Relaxed surfaces of Sb12SiO20 (I23)

Miller indices refer to the conventional cell with roughly a = 9.9 Å. A slab's termination, or an adsorbate's site, needn't be the most stable one. Unless it was free, the lattice is the bulk crystal's, which may come from another functional.

A (211) slab (60 O, 36 Sb and 3 Si atoms), relaxed in r2SCAN with the first 36 atoms held:
99
Lattice="8.6019 0 0 0 14.0469 0 0 0 26.2873" pbc="T T F"
O 3.47 5.043 11.037
Sb 0.174 12.662 11.195
Sb 5.909 6.007 11.299
Sb 5.826 1.016 11.357
O 7.788 1.722 11.393
O 4.921 7.7 11.492
O 3.417 0 11.613
O 1.754 2.726 11.594
O 1.754 11.321 11.594
Sb 7.639 9.1 11.911
O 7.489 7.023 12.261
Sb 3.564 3.461 12.394
Sb 0.697 5.964 12.498
O 8.155 4.367 12.635
O 7.788 11.648 12.564
O 3.525 9.668 12.927
Sb 0.174 2.401 12.955
O 0.658 9.004 13.026
O 1.218 0 13.168
Si 2.867 0 13.168
O 6.206 0 13.168
O 5.288 5.301 13.161
Sb 5.826 11.971 13.193
O 6.392 9.422 13.551
Sb 1.905 10.586 13.567
O 2.421 4.379 13.708
O 3.417 1.347 13.946
O 6.337 2.657 13.921
O 3.417 12.7 13.946
Sb 4.772 8.408 14.026
O 0.603 6.347 14.546
Sb 6.432 4.622 14.613
Sb 5.826 1.06 14.953
O 6.337 12.066 15.092
Sb 3.041 5.639 15.25
Sb 0.174 13.031 15.354
Sb 3.266 7.48 7.05
Sb 6.338 5.528 7.079
O 4.179 9.202 7.151
O 1.29 7.614 7.272
O 7.175 10.015 7.346
O 7.49 4.015 7.353
Sb 3.162 13.087 7.448
O 2.499 0.836 7.708
Sb 4.644 2.048 7.907
O 4.863 14.018 8.078
O 7.425 6.802 8.176
Sb 0.313 10.268 8.185
O 5.067 4.865 8.417
Sb 5.581 9.57 8.541
O 5.226 11.534 8.54
Sb 6.62 12.945 8.517
Si 0.355 7.192 8.59
O 0.76 2.721 8.817
O 6.362 1.918 8.969
O 3.517 7.089 9.01
Sb 2.965 5.035 9.137
O 2.492 12.431 9.167
Sb 7.644 3.469 9.282
O 0.272 8.652 9.374
O 3.594 2.417 9.542
O 1.016 6.056 9.512
O 8.06 11.418 9.588
Sb 1.846 1.402 9.787
O 3.556 9.825 9.927
O 6.403 13.369 10.441
Sb 3.56 11.814 10.717
Sb 3.083 8.252 10.948
Sb 0.031 8.051 15.42
O 1.946 8.857 15.36
O 4.571 4.205 15.513
O 6.344 6.902 15.516
O 4.667 9.681 15.546
Sb 2.163 1.926 15.684
O 7.77 0.73 15.751
O 1.696 0.04 16.179
O 2.502 11.345 16.299
Sb 6.186 10.577 16.503
O 2.216 4.571 16.692
O 3.689 1.935 16.814
O 6.275 2.44 16.996
Si 5.745 6.604 17.03
O 4.145 6.688 16.973
Sb 0.226 4.588 17.062
O 0.596 7.135 17.101
Sb 2.704 9.521 17.088
O 8.266 12.505 17.238
Sb 3.484 12.793 17.203
O 6.195 5.07 17.421
Sb 4.68 3.624 17.543
O 0.504 2.611 17.655
O 4.941 11.415 17.698
Sb 7.687 1.306 17.767
O 0.86 9.887 17.977
O 6.555 7.56 18.11
Sb 0.526 11.631 18.808
O 2.312 12.43 18.768
O 0.117 5.302 18.894
Sb 8.361 7.251 18.894

A (301) slab (80 O, 48 Sb and 4 Si atoms), relaxed in r2SCAN with the first 50 atoms held:
132
Lattice="9.9326 0 0 4.9663 15.7049 0 0 0 26.8376" pbc="T T F"
O 6.894 13.783 11.146
O 3.574 3.74 11.194
O 10.885 7.487 11.246
Sb 4.737 9.923 11.164
O 9.75 13.142 11.375
Sb 10.162 15.066 11.439
O 2.348 0.957 11.54
O 7.584 1.304 11.656
Si 9.933 6.282 11.848
O 7.584 11.26 12.041
O 12.281 11.607 12.156
Sb 5.196 13.203 12.257
O 4.784 15.127 12.321
Sb 4.737 2.641 12.532
O 10.885 5.077 12.451
O 3.574 8.823 12.503
Sb 8.204 9.358 12.631
O 11.86 14.486 12.551
O 6.358 8.708 12.85
O 8.005 3.844 13.068
O 8.98 6.884 13.053
Sb 11.661 9.213 13.067
O 10.115 2.063 13.202
Sb 8.132 0.329 13.277
Sb 1.8 0.765 13.422
Sb 6.767 5.517 13.416
O 5.149 4.219 13.636
Sb 3.166 5.953 13.561
O 3.039 2.438 13.77
Sb 11.661 12.774 13.77
O 8.98 15.102 13.784
O 6.358 13.279 13.988
Sb 8.204 12.629 14.206
Sb 9.703 3.641 14.305
O 11.86 7.501 14.287
O 13.507 13.163 14.335
O 5.919 1.205 14.387
O 4.784 6.86 14.516
Sb 5.196 8.784 14.58
O 12.281 10.38 14.681
O 7.584 10.727 14.797
Si 4.966 0 14.989
O 2.618 4.978 15.182
O 7.314 5.325 15.297
Sb 10.162 6.921 15.398
O 9.75 8.845 15.462
O 8.541 2.542 15.644
O 10.885 14.5 15.592
O 6.894 8.204 15.692
Sb 4.737 12.064 15.673
Sb 12.495 12.395 6.517
Sb 8.618 2.237 6.968
O 4.454 12.213 6.963
Sb 6.894 9.791 7.244
O 9.496 0.584 7.422
O 12.255 14.133 7.386
O 12.001 10.996 7.844
O 6.759 8.01 8.004
O 8.607 10.203 8.017
O 7.157 1.422 8.08
Sb 4.674 0.36 8.227
Sb 3.395 9.274 8.234
O 6.289 13.483 8.346
O 9.371 3.402 8.384
Si 5.176 12.313 8.431
O 7.337 5.337 8.529
Sb 9.536 5.394 8.596
O 12.197 7.756 8.632
O 5.896 10.836 8.651
Sb 13.043 15.398 8.723
Sb 5.823 4.096 8.814
O 4.852 5.797 9.121
O 3.894 1.878 9.207
O 8.45 14.829 9.221
O 11.488 5.088 9.293
Sb 9.572 9.065 9.351
O 10.979 15.315 9.523
Sb 6.535 15.001 9.594
Sb 6.391 7.046 9.697
O 4.207 12.559 9.692
O 4.792 8.444 9.858
O 12.921 10.122 10.057
Sb 2.316 2.614 10.238
Sb 2.617 6.482 10.156
Sb 11.907 11.913 10.172
O 10.151 10.704 10.331
Sb 8.323 12.127 10.42
O 9.05 5.686 10.564
O 8.064 8.963 10.632
O 6.48 3.707 10.689
Sb 8.313 3.082 11.163
Sb 3.347 3.2 15.675
O 1.514 2.575 16.149
O 8.064 13.024 16.206
O 4.084 0.596 16.273
Sb 8.323 9.86 16.418
O 10.151 11.283 16.507
Sb 7.282 3.668 16.6
Sb 11.907 10.074 16.666
Sb 12.549 15.505 16.682
O 12.921 11.865 16.781
O 4.792 13.542 16.98
O 4.207 9.428 17.145
Sb 6.391 14.941 17.141
Sb 6.535 6.985 17.244
O 10.979 6.672 17.315
O 6.522 1.194 17.545
Sb 9.572 12.922 17.486
O 8.861 4.404 17.631
O 8.45 7.158 17.616
O 9.819 0.485 17.716
Sb 0.856 2.186 18.024
Sb 3.11 6.589 18.115
Sb 4.57 0.888 18.241
O 5.896 11.15 18.187
O 12.197 14.23 18.206
O 2.371 0.944 18.309
Si 5.176 9.673 18.406
O 4.404 2.88 18.453
O 6.289 8.504 18.492
Sb 9.64 5.922 18.611
Sb 13.327 12.713 18.604
O 2.191 4.86 18.757
O 8.607 11.784 18.821
O 6.759 13.977 18.834
O 12.001 10.991 18.994
O 4.529 5.698 19.415
O 12.255 7.854 19.451
Sb 6.894 12.196 19.594
Sb 3.651 4.045 19.87
O 4.454 9.774 19.874
Sb 12.495 9.591 20.321

A (211) slab (60 O, 36 Sb and 3 Si atoms), relaxed in r2SCAN with the first 37 atoms held:
99
Lattice="8.6019 0 0 0 14.0469 0 0 0 26.9915" pbc="T T F"
O 0.603 6.347 11.195
Sb 6.432 4.622 11.262
Sb 5.826 1.06 11.603
O 6.337 12.066 11.742
Sb 3.041 5.639 11.899
Sb 0.174 13.031 12.003
Sb 0.091 8.04 12.062
O 2.054 8.746 12.097
O 7.788 0.676 12.196
O 4.622 4.297 12.298
O 6.285 7.023 12.317
O 4.622 9.75 12.298
Sb 1.905 2.076 12.615
O 1.754 0 12.965
Sb 6.432 10.484 13.098
Sb 3.564 12.987 13.202
O 2.054 4.625 13.268
O 2.421 11.39 13.34
O 6.392 2.645 13.631
O 3.525 1.98 13.73
Sb 3.041 9.425 13.659
Sb 0.091 4.947 13.897
O 0.472 7.023 13.872
O 4.085 7.023 13.872
Si 5.735 7.023 13.872
O 8.155 12.325 13.865
O 0.658 2.398 14.256
Sb 4.772 3.562 14.271
O 5.288 11.402 14.412
O 6.285 5.676 14.65
O 6.285 8.37 14.65
O 0.603 9.68 14.625
Sb 7.639 1.385 14.73
O 3.47 13.371 15.25
Sb 0.697 11.646 15.317
Sb 0.091 8.083 15.658
O 0.603 5.043 15.796
O 6.498 12.974 7.661
Sb 5.742 0.687 7.779
O 7.563 1.708 7.91
Sb 0.369 12.609 7.895
Sb 5.996 6.047 8.084
O 1.562 2.917 8.195
O 1.6 11.103 8.207
O 5.062 7.691 8.335
O 3.819 13.884 8.348
Sb 7.697 9.292 8.651
O 7.648 6.991 8.793
Sb 3.272 3.122 9.078
Sb 0.726 5.911 9.229
Sb 0.009 2.381 9.345
O 8.05 4.413 9.32
O 7.849 11.532 9.277
O 1.259 13.797 9.302
O 3.591 9.705 9.427
Si 2.888 13.979 9.647
Sb 5.862 12.073 9.658
O 5.338 5.343 9.819
O 0.648 8.916 9.8
O 6.165 0.101 9.867
O 6.426 9.349 10.144
Sb 1.975 10.539 10.07
O 3.065 1.5 10.256
Sb 4.69 8.343 10.281
O 2.428 4.337 10.424
O 6.171 2.709 10.594
O 3.293 12.973 10.836
Sb 5.833 12.654 15.872
Sb 3.121 6.06 16.032
Sb 2.995 1.02 16.184
O 5.092 1.608 16.15
O 7.447 11.307 16.304
O 0.839 0.074 16.444
O 7.514 2.72 16.365
Sb 5.063 9.042 16.39
O 2.048 7.748 16.516
O 4.618 7.1 16.924
Sb 6.574 5.839 17.024
Sb 0.616 3.682 17.275
O 5.17 4.505 17.425
O 5.09 11.661 17.415
O 6.609 8.954 17.503
Sb 6.144 1.992 17.747
O 7.207 0.278 17.845
O 0.6 9.612 17.75
O 3.568 0.051 17.858
O 2.487 5.279 17.864
Sb 3.113 11.759 17.886
Si 0.186 13.871 17.92
O 7.847 4.697 18.191
Sb 7.555 10.703 18.29
O 0.274 12.308 18.334
O 3.434 9.678 18.367
Sb 1.98 8.432 18.494
O 3.382 2.634 18.738
O 1.023 0.686 19.044
Sb 3.873 4.431 19.021
Sb 2.876 0.416 19.702
O 3.084 12.431 19.72

A (100) slab (60 O, 36 Sb and 3 Si atoms), relaxed in r2SCAN with the first 37 atoms held:
99
Lattice="9.9326 0 0 0 9.9326 0 0 0 28.7396" pbc="T T F"
O 8.98 0.953 11.667
O 0.953 8.98 11.667
O 2.348 4.784 12.106
O 7.584 5.149 12.106
Sb 3.166 0.23 12.443
Sb 6.767 9.703 12.443
Sb 5.196 3.238 12.515
Sb 4.737 6.695 12.515
O 1.928 1.928 12.642
O 8.005 8.005 12.642
O 4.784 1.392 13.063
O 5.149 8.541 13.063
O 9.75 3.574 13.333
O 0.183 6.358 13.333
O 6.894 3.039 13.753
O 3.039 6.894 13.753
Sb 0.23 1.729 13.88
Sb 9.703 8.204 13.88
Sb 8.132 4.737 13.952
Sb 1.8 5.196 13.952
O 7.314 0.183 14.289
O 2.618 9.75 14.289
O 4.014 4.014 14.728
O 5.919 5.919 14.728
Sb 6.695 1.8 15.451
O 1.392 2.348 15.498
O 8.541 7.584 15.498
Sb 3.238 8.132 15.451
Si 4.966 4.966 15.681
Sb 3.238 1.8 15.911
O 8.541 2.348 15.863
O 1.392 7.584 15.863
Sb 6.695 8.132 15.911
O 5.919 4.014 16.633
O 4.014 5.919 16.633
O 2.618 0.183 17.073
O 7.314 9.75 17.073
O 7.97 0.35 7.169
O 1.963 9.583 7.169
Sb 1.752 4.656 7.609
Sb 8.181 5.276 7.609
Sb 9.693 1.608 7.764
Sb 0.24 8.324 7.764
O 2.837 2.983 7.88
O 7.095 6.95 7.88
O 0.088 3.665 8.051
O 9.844 6.268 8.051
O 5.149 1.381 8.174
O 4.783 8.551 8.174
Sb 6.808 0.334 8.699
Sb 3.125 9.599 8.699
Sb 4.569 3.136 8.813
Sb 5.364 6.797 8.813
O 8.047 2.081 8.929
O 1.886 7.851 8.929
O 7.662 4.847 9.474
O 2.271 5.086 9.474
O 0.711 1.038 9.6
O 9.222 8.895 9.6
O 3.649 2.653 10.562
Sb 8.226 3.175 10.625
Sb 1.707 6.758 10.625
O 6.284 7.279 10.562
Si 0 0 10.707
Sb 1.778 3.244 10.922
Sb 8.154 6.689 10.922
O 6.376 2.63 10.959
O 3.556 7.303 10.959
Sb 2.173 4.827 17.331
Sb 7.76 5.105 17.331
O 3.198 3.124 17.448
O 6.735 6.809 17.448
Sb 9.686 1.679 17.519
Sb 0.247 8.253 17.519
O 0.556 3.366 18.272
O 9.377 6.567 18.272
O 5.049 1.286 18.357
O 4.884 8.647 18.357
O 8.034 1.959 18.757
O 1.899 7.973 18.757
Sb 6.651 0.072 18.924
Sb 3.282 9.86 18.924
Sb 4.877 3.087 19.261
O 2.38 4.961 19.297
O 7.552 4.971 19.297
Sb 5.056 6.845 19.261
O 0.764 1.127 19.629
O 9.169 8.806 19.629
Sb 1.481 3.27 20.128
Sb 8.452 6.663 20.128
O 3.251 2.43 20.178
O 6.682 7.502 20.178
Si 0 0 20.568
O 6.131 2.247 20.693
Sb 8.038 2.598 20.703
Sb 1.895 7.334 20.703
O 3.802 7.686 20.693
O 8.774 0.829 21.375
O 1.158 9.103 21.375

A (110) slab (40 O, 24 Sb and 2 Si atoms), relaxed in r2SCAN with the first 28 atoms held:
66
Lattice="8.6019 0 0 -2.8673 8.11 0 0 0 28.4282" pbc="T T F"
O 6.337 1.378 11.379
Sb 0.174 6.241 11.719
Sb 3.564 7.44 11.762
O 3.417 4.833 12.049
Sb 0.174 2.082 12.087
O -0.447 8.103 12.425
O 6.337 5.979 12.683
Sb 5.826 4.08 12.779
Sb 3.564 1.445 13.104
O -0.813 3.451 13.101
O 8.155 0.54 13.347
O 1.754 2.481 13.429
O 2.421 7.577 13.359
Sb 1.905 4.454 14.163
Sb -2.17 7.336 14.265
O 4.622 6.536 15
O 3.47 0.753 15.069
O 3.525 3.814 15.081
O 6.392 4.438 15.327
Sb 3.041 7.897 15.325
Sb -0.962 2.798 15.65
O 0.658 3.913 15.745
O 2.054 6.335 16.004
Sb 4.772 4.913 16.341
O 0.55 0.778 16.379
Sb 2.959 1.785 16.666
Sb 0.091 6.299 16.71
O 4.921 2.379 17.05
Sb 7.92 0.738 7.48
O 1.874 2.386 7.893
O -1.981 7.828 8.059
O 6.855 4.458 8.221
O 3.918 0.436 8.375
Sb 0.541 3.78 8.447
Sb 2.106 6.82 8.6
O 3.778 7.882 8.622
O -0.542 2.124 8.927
Sb 2.221 0.919 9.172
O 3.416 5.186 9.387
Sb 6.143 5.799 9.356
Sb 5.686 2.392 9.725
O -0.597 6.358 9.964
O 1.34 3.949 10.425
O 3.739 2.725 10.515
Si 3.003 4.204 10.596
O 1.813 7.145 10.692
O 6.255 4.044 10.79
O 7.462 3.19 17.638
O 3.265 0.036 17.736
Si 0.095 0.177 17.833
O 7.058 0.378 17.913
O 6.143 6.634 18.003
O 0.459 5.611 18.464
Sb 6.094 2.104 18.703
O 0.884 0.895 19.041
Sb 0.552 3.669 19.072
Sb 2.993 6.456 19.257
O 5.051 4.252 19.501
Sb 2.861 0.204 19.828
O 3.305 2.134 19.806
Sb 6.251 5.826 19.981
O 1.972 7.895 20.053
O -0.949 3.894 20.207
O 2.306 4.797 20.37
O 4.492 6.617 20.535
Sb 3.79 3.658 20.948
